Relaxed point defects in Ta3AlC (Cmcm)

Each is one defect in a periodic cell, named by the atoms that it adds and removes. Nearby atoms may have rearranged, and its site needn't be the most stable one. Unless it was free, the lattice is the bulk crystal's, which may come from another functional.

One interstitial C atom (Al14C15Ta42), relaxed in r2SCAN with the lattice free:
71
Lattice="0 0 8.5964 11.0432 5.4874 0 22.0863 21.9495 0" pbc="T T T"
C 7.892 5.474 -0.001
C 11.037 5.484 0.004
C 20.501 16.448 -0.001
C 17.355 16.459 0.004
Ta 14.196 9.539 0.152
Ta 15.782 14.988 0.343
Ta 23.653 20.475 0.343
Ta 6.324 3.996 0.357
Ta 11.025 9.483 0.357
Ta 18.919 14.997 0.383
Ta 31.56 25.971 0.383
Al 4.633 2.729 2.145
Ta 7.883 5.966 2.145
Ta 11.055 5.986 2.145
Al 9.453 8.162 2.145
Al 12.716 8.216 2.145
C 14.196 9.768 2.145
Ta 12.666 11.331 2.145
Ta 15.727 11.331 2.145
Al 14.196 13.63 2.145
Al 17.32 13.63 2.145
Ta 20.509 16.941 2.145
Ta 17.337 16.961 2.145
Al 22.115 19.117 2.145
Ta 25.239 22.298 2.145
Al 29.983 24.624 2.145
Ta 6.324 3.996 3.933
Ta 11.025 9.483 3.933
Ta 15.782 14.988 3.947
Ta 18.919 14.997 3.907
Ta 23.653 20.475 3.947
Ta 31.56 25.971 3.907
Ta 14.196 9.539 4.138
C 7.892 5.474 4.29
C 11.037 5.484 4.286
C 12.601 10.991 4.313
C 15.792 10.991 4.313
C 20.501 16.448 4.29
C 17.355 16.459 4.286
C 25.239 21.928 4.305
Ta 1.587 1.456 4.621
Ta 17.363 12.424 4.639
Ta 22.073 17.911 4.639
Ta 26.805 23.406 4.621
Ta 9.467 6.954 4.655
Ta 14.196 12.469 4.716
Ta 18.925 17.928 4.655
Al 3.153 2.709 6.443
Ta 7.893 5.002 6.443
Al 11.055 8.274 6.443
Ta 12.578 10.53 6.443
Ta 15.814 10.53 6.443
Al 15.828 13.777 6.443
Al 18.915 13.778 6.443
Ta 17.356 16.018 6.443
Ta 20.499 15.977 6.443
Al 20.52 19.265 6.443
Al 23.607 19.264 6.443
Ta 25.239 21.422 6.443
Ta 22.08 21.505 6.443
Al 28.381 24.737 6.443
Ta 9.467 6.954 8.23
Ta 17.363 12.424 8.247
Ta 14.196 12.469 8.17
Ta 18.925 17.928 8.23
Ta 22.073 17.911 8.247
Ta 1.587 1.456 8.265
Ta 26.805 23.406 8.265
C 12.601 10.991 8.573
C 15.792 10.991 8.573
C 25.239 21.928 8.581
